Relaxed structures: Pm-3m BaZrO3(110) on Pnma BaCeO3(001)

2 cells of BaZrO3(110) on 1 of BaCeO3(001), with [1-10] along [100]; the film is strained by +4.7% and +4.5% in the plane and −2.8% along its normal. The learned potential PET-MAD placed the film on the substrate, for up to three pairs of terminations. DFT then relaxed up to 6 Å on each side of the interface, with the rest of the substrate held and the rest of the film rigid, and the same atoms of each slab alone.

The slab of Pnma BaCeO3(001) alone (12 Ba, 12 Ce and 36 O atoms), relaxed in r2SCAN+rVV10:
60
Lattice="6.2092 0 0 0 8.7649 0 0 0 30.72" pbc="T T F"
O 2.114 4.449 6.649
O 2.113 8.697 6.647
O 5.881 2.192 7.076
Ce 0.283 0.072 7.518
Ce 0.283 4.31 7.52
Ba 3.34 6.573 7.514
Ba 3.258 2.191 7.574
O 6.104 6.575 7.742
O 4.644 0.202 9.095
O 4.643 4.18 9.096
O 1.418 0.55 9.267
O 1.416 3.826 9.266
O 2.903 6.573 10.112
Ba 6.164 6.576 10.627
Ce 3.075 0.004 10.672
Ba 6.104 2.191 10.651
Ce 3.073 4.38 10.671
O 3.244 2.191 11.176
O 1.368 4.756 12.065
O 1.368 8.392 12.065
O 4.472 4.756 12.428
O 4.472 8.392 12.428
O 6.108 2.191 13.309
Ce 0 0 13.805
Ba 3.244 2.191 13.846
Ce 0 4.383 13.805
Ba 2.965 6.574 13.764
O 0.101 6.574 14.301
O 1.737 0.373 15.182
O 1.737 4.009 15.182
O 4.842 0.373 15.544
O 4.842 4.009 15.544
O 3.206 6.574 16.425
Ce 3.105 0 16.921
Ba 0.14 2.191 16.88
Ce 3.105 4.383 16.921
Ba 6.07 6.574 16.962
O 3.003 2.191 17.417
O 1.368 4.756 18.298
O 1.368 8.392 18.298
O 4.472 4.756 18.661
O 4.472 8.392 18.661
O 0.158 2.191 19.597
Ce 6.179 4.386 20.042
Ce 6.179 8.761 20.042
Ba 3.018 2.191 20.074
Ba 3.054 6.574 20.1
O 6.019 6.573 20.582
O 4.531 0.523 21.455
O 4.531 3.858 21.455
O 1.549 0.151 21.667
O 1.55 4.231 21.667
O 3.059 6.573 22.967
Ba 0.086 2.191 23.08
Ce 3.332 0.065 23.201
Ce 3.333 4.317 23.201
Ba 0.148 6.574 23.165
O 2.748 2.191 23.598
O 5.157 4.438 24.091
O 5.157 8.709 24.092

The strained slab of Pm-3m BaZrO3(110) alone (14 Ba, 42 O and 14 Zr atoms), relaxed in r2SCAN+rVV10:
70
Lattice="6.2092 0 0 0 8.7649 0 0 0 33.6" pbc="T T F"
O 1.739 4.375 7.111
O 1.739 8.757 7.111
Ba 3.042 2.187 8.079
Ba 3.044 6.57 8.08
Zr 0.208 4.378 8.241
Zr 0.208 8.761 8.241
O 6.137 2.182 8.26
O 6.135 6.565 8.26
O 4.356 4.373 9.341
O 4.355 8.757 9.341
O 1.331 4.375 9.839
O 1.331 8.757 9.839
O 3.098 2.181 11.02
Zr 3.158 4.38 11.015
O 3.099 6.564 11.019
Zr 3.158 8.762 11.015
Ba 0.074 2.186 11.083
Ba 0.075 6.568 11.083
O 1.569 4.375 12.474
O 4.674 4.375 12.474
O 1.569 8.757 12.474
O 4.674 8.757 12.474
O 0.017 2.183 13.916
Ba 3.122 2.183 13.916
Zr 0.017 4.375 13.916
O 0.017 6.566 13.916
Ba 3.122 6.566 13.916
Zr 0.017 8.757 13.916
O 1.569 4.375 15.358
O 4.674 4.375 15.358
O 1.569 8.757 15.358
O 4.674 8.757 15.358
Ba 0.017 2.183 16.801
O 3.122 2.183 16.801
Zr 3.122 4.375 16.801
Ba 0.017 6.566 16.801
O 3.122 6.566 16.801
Zr 3.122 8.757 16.801
O 1.569 4.375 18.243
O 4.674 4.375 18.243
O 1.569 8.757 18.243
O 4.674 8.757 18.243
O 0.017 2.183 19.685
Ba 3.122 2.183 19.685
Zr 0.017 4.375 19.685
O 0.017 6.566 19.685
Ba 3.122 6.566 19.685
Zr 0.017 8.757 19.685
O 1.569 4.375 21.127
O 4.674 4.375 21.127
O 1.569 8.757 21.127
O 4.674 8.757 21.127
Ba 0.082 2.186 22.523
Ba 0.082 6.568 22.523
O 3.091 2.183 22.586
Zr 3.162 4.38 22.594
O 3.091 6.565 22.586
Zr 3.162 8.763 22.594
O 1.331 4.373 23.767
O 1.331 8.756 23.767
O 4.371 4.374 24.256
O 4.371 8.756 24.256
O 6.139 2.182 25.371
Zr 0.223 4.38 25.377
O 6.139 6.564 25.371
Zr 0.223 8.762 25.377
Ba 3.054 2.189 25.524
Ba 3.054 6.572 25.524
O 1.77 4.374 26.492
O 1.77 8.757 26.492

The interface (26 Ba, 12 Ce, 78 O and 14 Zr atoms), relaxed in r2SCAN+rVV10:
130
Lattice="6.2092 0 0 0 8.7649 0 0 0 51.2" pbc="T T F"
O 2.03 4.409 6.638
O 4.265 8.608 6.749
O 5.993 2.202 7.291
Ba 3.218 2.223 7.571
Ce 0.231 4.331 7.593
Ce 6.077 0.022 7.65
Ba 3.081 6.569 7.679
O 0.172 6.567 7.969
O 1.827 0.322 8.897
O 4.578 4.16 9.097
O 1.424 3.908 9.331
O 5.026 0.201 9.557
O 3.132 6.577 10.292
Ce 3.095 0.003 10.738
Ba 0.049 2.192 10.736
Ce 3.088 4.376 10.752
Ba 6.092 6.571 10.752
O 3.117 2.177 11.236
O 1.368 4.756 12.137
O 1.368 8.392 12.137
O 4.472 4.756 12.499
O 4.472 8.392 12.499
O 6.108 2.191 13.38
Ba 2.965 6.574 13.835
Ce 0 0 13.876
Ba 3.244 2.191 13.917
Ce 0 4.383 13.876
O 0.101 6.574 14.372
O 1.737 0.373 15.253
O 1.737 4.009 15.253
O 4.842 0.373 15.616
O 4.842 4.009 15.616
O 3.206 6.574 16.497
Ce 3.105 0 16.992
Ba 0.14 2.191 16.951
Ce 3.105 4.383 16.992
Ba 6.07 6.574 17.034
O 3.003 2.191 17.488
O 1.368 4.756 18.369
O 1.368 8.392 18.369
O 4.472 4.756 18.732
O 4.472 8.392 18.732
O 6.143 2.192 19.596
Ce 6.206 0.001 20.108
Ba 3.23 2.193 20.146
Ce 6.207 4.379 20.11
Ba 2.964 6.572 20.074
O 0.091 6.574 20.627
O 1.731 0.342 21.499
O 1.738 4.051 21.495
O 4.8 0.436 21.791
O 4.806 3.948 21.796
O 3.236 6.574 22.83
Ce 3.127 0.021 23.199
Ce 3.129 4.361 23.201
Ba 0.096 2.176 23.286
Ba 6.146 6.565 23.337
O 2.968 2.194 23.655
O 1.4 4.644 24.675
O 1.389 8.53 24.663
O 4.695 4.575 24.815
O 4.687 8.604 24.819
O 0.041 2.216 26.12
Zr 0.024 4.381 26.218
Zr 0.022 8.708 26.225
Ba 3.181 2.171 26.303
Ba 3.114 6.554 26.257
O 6.204 6.592 26.419
O 1.637 0.059 27.617
O 1.631 4.349 27.622
O 4.688 0.098 27.688
O 4.684 4.312 27.683
Zr 3.135 0.001 29.112
Ba 0.033 2.18 29.1
Zr 3.134 4.359 29.111
Ba 0.013 6.556 29.13
O 3.143 6.582 29.076
O 3.113 2.198 29.163
O 1.578 0 30.549
O 4.683 0 30.549
O 1.578 4.383 30.549
O 4.683 4.383 30.549
Zr 0.026 0 31.991
O 0.026 2.191 31.991
Ba 3.13 2.191 31.991
Zr 0.026 4.383 31.991
O 0.026 6.574 31.991
Ba 3.13 6.574 31.991
O 1.578 0 33.434
O 4.683 0 33.434
O 1.578 4.383 33.434
O 4.683 4.383 33.434
Zr 3.13 0 34.876
Ba 0.026 2.191 34.876
O 3.13 2.191 34.876
Zr 3.13 4.383 34.876
Ba 0.026 6.574 34.876
O 3.13 6.574 34.876
O 1.578 0 36.318
O 4.683 0 36.318
O 1.578 4.383 36.318
O 4.683 4.383 36.318
Zr 0.026 0 37.76
O 0.026 2.191 37.76
Ba 3.13 2.191 37.76
Zr 0.026 4.383 37.76
O 0.026 6.574 37.76
Ba 3.13 6.574 37.76
O 1.578 0 39.203
O 4.683 0 39.203
O 1.578 4.383 39.203
O 4.683 4.383 39.203
Ba 0.091 2.194 40.598
Ba 0.091 6.576 40.598
Zr 3.17 0.006 40.669
O 3.099 2.19 40.662
Zr 3.17 4.388 40.669
O 3.099 6.573 40.662
O 1.339 4.381 41.842
O 1.339 8.763 41.842
O 4.379 4.382 42.331
O 4.379 8.764 42.331
O 6.148 2.19 43.446
O 6.148 6.572 43.446
Zr 0.231 0.005 43.452
Zr 0.231 4.388 43.452
Ba 3.062 2.197 43.599
Ba 3.062 6.58 43.599
O 1.779 0 44.567
O 1.779 4.382 44.567

The slab of Pnma BaCeO3(001) alone (12 Ba, 12 Ce and 36 O atoms), relaxed in r2SCAN+rVV10:
60
Lattice="6.2092 0 0 0 8.7649 0 0 0 30.72" pbc="T T F"
O 2.03 4.409 6.563
O 4.265 8.608 6.675
O 5.993 2.202 7.216
Ba 3.218 2.223 7.496
Ce 0.231 4.331 7.518
Ce 6.077 0.022 7.576
Ba 3.081 6.569 7.605
O 0.172 6.567 7.895
O 1.827 0.322 8.822
O 4.578 4.16 9.023
O 1.424 3.908 9.257
O 5.026 0.201 9.483
O 3.132 6.577 10.218
Ce 3.095 0.003 10.664
Ba 0.049 2.192 10.662
Ce 3.088 4.376 10.677
Ba 6.092 6.571 10.677
O 3.117 2.177 11.162
O 1.368 4.756 12.062
O 1.368 8.392 12.062
O 4.472 4.756 12.425
O 4.472 8.392 12.425
O 6.108 2.191 13.306
Ce 0 0 13.802
Ba 3.244 2.191 13.843
Ce 0 4.383 13.802
Ba 2.965 6.574 13.76
O 0.101 6.574 14.297
O 1.737 0.373 15.178
O 1.737 4.009 15.178
O 4.842 0.373 15.541
O 4.842 4.009 15.541
O 3.206 6.574 16.422
Ce 3.105 0 16.918
Ba 0.14 2.191 16.877
Ce 3.105 4.383 16.918
Ba 6.07 6.574 16.959
O 3.003 2.191 17.414
O 1.368 4.756 18.295
O 1.368 8.392 18.295
O 4.472 4.756 18.657
O 4.472 8.392 18.657
O 0.045 2.182 19.602
Ce 6.191 4.383 20.031
Ce 6.198 8.757 20.041
Ba 3.147 2.176 20.076
Ba 3.011 6.567 20.058
O 6.194 6.574 20.474
O 1.876 0.171 21.258
O 4.535 3.945 21.452
O 1.488 4.231 21.739
O 4.873 0.303 21.883
O 3.279 6.57 22.871
Ba 0.096 2.229 23.134
Ba 6.18 6.562 23.074
Ce 2.963 0.018 23.167
Ce 3.316 4.339 23.208
O 2.897 2.203 23.445
O 1.149 8.623 24.065
O 5.119 4.401 24.163

The interface (26 Ba, 12 Ce, 78 O and 14 Zr atoms), relaxed in r2SCAN+rVV10:
130
Lattice="6.2092 0 0 0 8.7649 0 0 0 51.2" pbc="T T F"
O 4.169 4.437 6.712
O 4.169 8.705 6.709
O 0.321 2.191 7.108
Ba 2.969 2.19 7.44
Ba 2.92 6.574 7.539
Ce 6.001 0.055 7.577
Ce 6.003 4.326 7.576
O 0.187 6.574 7.723
O 1.745 0.226 8.93
O 1.742 4.152 8.932
O 4.987 0.353 9.46
O 4.986 4.032 9.46
O 3.32 6.574 10.157
Ba 0.192 2.193 10.684
Ce 3.11 4.386 10.663
Ba 6.097 6.573 10.675
Ce 3.11 8.762 10.664
O 2.97 2.192 11.157
O 1.368 4.756 12.065
O 1.368 8.392 12.065
O 4.472 4.756 12.427
O 4.472 8.392 12.427
O 6.108 2.191 13.308
Ce 0 0 13.804
Ba 3.244 2.191 13.845
Ce 0 4.383 13.804
Ba 2.965 6.574 13.763
O 0.101 6.574 14.3
O 1.737 0.373 15.181
O 1.737 4.009 15.181
O 4.842 0.373 15.544
O 4.842 4.009 15.544
O 3.206 6.574 16.424
Ce 3.105 0 16.92
Ba 0.14 2.191 16.879
Ce 3.105 4.383 16.92
Ba 6.07 6.574 16.962
O 3.003 2.191 17.416
O 1.368 4.756 18.297
O 1.368 8.392 18.297
O 4.472 4.756 18.66
O 4.472 8.392 18.66
O 6.136 2.191 19.526
Ce 6.208 0.003 20.038
Ce 6.207 4.38 20.036
Ba 2.965 6.574 20.004
Ba 3.234 2.19 20.073
O 0.094 6.574 20.554
O 1.74 0.336 21.422
O 1.734 4.036 21.423
O 4.809 0.425 21.728
O 4.805 3.957 21.724
O 3.222 6.571 22.761
Ce 3.126 0.021 23.13
Ce 3.124 4.36 23.129
Ba 0.097 2.207 23.211
Ba 6.141 6.579 23.26
O 2.977 2.186 23.582
O 1.375 4.601 24.582
O 1.39 8.503 24.597
O 4.685 8.555 24.748
O 4.673 4.538 24.757
O 0.025 2.152 26.047
Zr 0.022 0.008 26.144
Ba 3.196 2.225 26.23
Zr 0.02 4.448 26.154
Ba 3.11 6.606 26.182
O 0 6.543 26.346
O 1.628 0.021 27.548
O 1.637 4.306 27.541
O 4.682 0.054 27.611
O 4.689 4.273 27.62
Zr 3.13 0.037 29.038
Ba 0.031 2.214 29.026
Zr 3.132 4.395 29.039
O 3.14 6.55 29.004
O 3.112 2.171 29.09
Ba 0.005 6.605 29.057
O 1.575 4.377 30.477
O 4.68 4.377 30.477
O 1.575 8.759 30.477
O 4.68 8.759 30.477
O 0.023 2.186 31.919
Ba 3.127 2.186 31.919
Zr 0.023 4.377 31.919
O 0.023 6.568 31.919
Ba 3.127 6.568 31.919
Zr 0.023 8.759 31.919
O 1.575 4.377 33.361
O 4.68 4.377 33.361
O 1.575 8.759 33.361
O 4.68 8.759 33.361
Ba 0.023 2.186 34.803
O 3.127 2.186 34.803
Zr 3.127 4.377 34.803
Ba 0.023 6.568 34.803
O 3.127 6.568 34.803
Zr 3.127 8.759 34.803
O 1.575 4.377 36.245
O 4.68 4.377 36.245
O 1.575 8.759 36.245
O 4.68 8.759 36.245
O 0.023 2.186 37.688
Ba 3.127 2.186 37.688
Zr 0.023 4.377 37.688
O 0.023 6.568 37.688
Ba 3.127 6.568 37.688
Zr 0.023 8.759 37.688
O 1.575 4.377 39.13
O 4.68 4.377 39.13
O 1.575 8.759 39.13
O 4.68 8.759 39.13
Ba 6.166 2.188 40.526
Ba 6.166 6.57 40.526
Zr 3.087 0 40.596
O 3.158 2.185 40.589
Zr 3.087 4.383 40.596
O 3.158 6.567 40.589
O 4.918 4.375 41.77
O 4.918 8.758 41.77
O 1.878 4.376 42.258
O 1.878 8.758 42.258
Zr 6.026 0 43.38
O 0.11 2.184 43.374
Zr 6.026 4.382 43.38
O 0.11 6.567 43.374
Ba 3.195 2.192 43.526
Ba 3.195 6.574 43.526
O 4.479 4.376 44.494
O 4.479 8.759 44.494

The slab of Pnma BaCeO3(001) alone (12 Ba, 12 Ce and 36 O atoms), relaxed in r2SCAN+rVV10:
60
Lattice="6.2092 0 0 0 8.7649 0 0 0 30.72" pbc="T T F"
O 4.169 4.437 6.717
O 4.169 8.705 6.715
O 0.321 2.191 7.113
Ba 2.969 2.19 7.445
Ba 2.92 6.574 7.544
Ce 6.001 0.055 7.582
Ce 6.003 4.326 7.581
O 0.187 6.574 7.728
O 1.745 0.226 8.936
O 1.742 4.152 8.937
O 4.987 0.353 9.465
O 4.986 4.032 9.466
O 3.32 6.574 10.162
Ba 0.192 2.193 10.689
Ce 3.11 4.386 10.669
Ba 6.097 6.573 10.68
Ce 3.11 8.762 10.669
O 2.97 2.192 11.162
O 1.368 4.756 12.07
O 1.368 8.392 12.07
O 4.472 4.756 12.433
O 4.472 8.392 12.433
O 6.108 2.191 13.313
Ce 0 0 13.809
Ce 0 4.383 13.809
Ba 2.965 6.574 13.768
Ba 3.244 2.191 13.851
O 0.101 6.574 14.305
O 1.737 0.373 15.186
O 1.737 4.009 15.186
O 4.842 0.373 15.549
O 4.842 4.009 15.549
O 3.206 6.574 16.43
Ce 3.105 0 16.926
Ba 0.14 2.191 16.884
Ce 3.105 4.383 16.926
Ba 6.07 6.574 16.967
O 3.003 2.191 17.421
O 1.368 4.756 18.302
O 1.368 8.392 18.302
O 4.472 4.756 18.665
O 4.472 8.392 18.665
O 6.073 2.191 19.611
Ba 3.281 2.191 20.049
Ce 0.007 4.391 20.049
Ce 0.007 8.756 20.049
Ba 3.007 6.574 20.073
O 0.204 6.574 20.546
O 1.852 0.344 21.282
O 1.852 4.038 21.282
O 4.823 0.177 21.816
O 4.822 4.205 21.815
O 3.252 6.574 22.992
Ba 6.081 6.574 23.142
Ce 2.935 0.05 23.159
Ba 6.136 2.191 23.169
Ce 2.935 4.332 23.159
O 3.452 2.191 23.567
O 1.105 4.428 24.036
O 1.105 8.719 24.036
